Relaxed structures: ScBS3

Films of ScBS3 with (100) faces were cut to different thicknesses. Each has the bulk's composition, and bare surfaces. Indices refer to the conventional cell of the ordered crystal (I-4m2). The in-plane lattice was held at the bulk's, and all atoms relaxed.

The (100) surface of ScBS3 (I-4m2), 3.4 Å film, relaxed in PBEsol (Quantum ESPRESSO):
10
Lattice="3.4008 0 0 0 14.6488 0 0 0 14.7016" pbc="T T F"
S 0 10.991 4.99
Sc 1.7 11.102 6.538
S 0 5.831 6.707
B 0 7.508 7.151
S 0 1.19 7.329
S 1.7 8.515 7.373
B 1.7 0.184 7.551
S 1.7 13.155 7.994
Sc 0 3.778 8.163
S 1.7 3.666 9.712

The (100) surface of ScBS3 (I-4m2), 5.1 Å film, relaxed in PBEsol (Quantum ESPRESSO):
15
Lattice="3.4008 0 0 0 14.6488 0 0 0 16.4033" pbc="T T F"
S 0 1.042 5.626
Sc 0 3.403 6.532
S 0 5.773 6.494
B 1.7 1.033 6.702
S 0 11.569 7.143
S 1.7 3.196 8.202
B 0 6.543 8.202
S 1.7 7.75 8.202
Sc 1.7 10.144 8.202
S 1.7 14.619 8.202
S 0 11.569 9.261
B 1.7 1.033 9.702
Sc 0 3.403 9.871
S 0 5.773 9.909
S 0 1.042 10.778

The (100) surface of ScBS3 (I-4m2), 6.8 Å film, relaxed in PBEsol (Quantum ESPRESSO):
20
Lattice="3.4008 0 0 0 14.6488 0 0 0 18.1049" pbc="T T F"
S 0 11.292 4.905
S 1.7 7.68 6.093
Sc 1.7 10.199 6.054
S 0 5.037 6.35
B 0 6.843 6.864
S 0 1.832 7.586
S 0 10.272 8.157
B 1.7 1.458 8.645
Sc 0 4.336 8.562
S 0 6.971 8.779
S 1.7 14.295 9.326
B 0 8.782 9.46
Sc 1.7 11.66 9.543
S 1.7 2.948 9.948
S 1.7 9.156 10.519
B 1.7 14.168 11.241
S 1.7 12.361 11.755
S 0 0.356 12.012
Sc 0 2.875 12.051
S 1.7 3.968 13.2
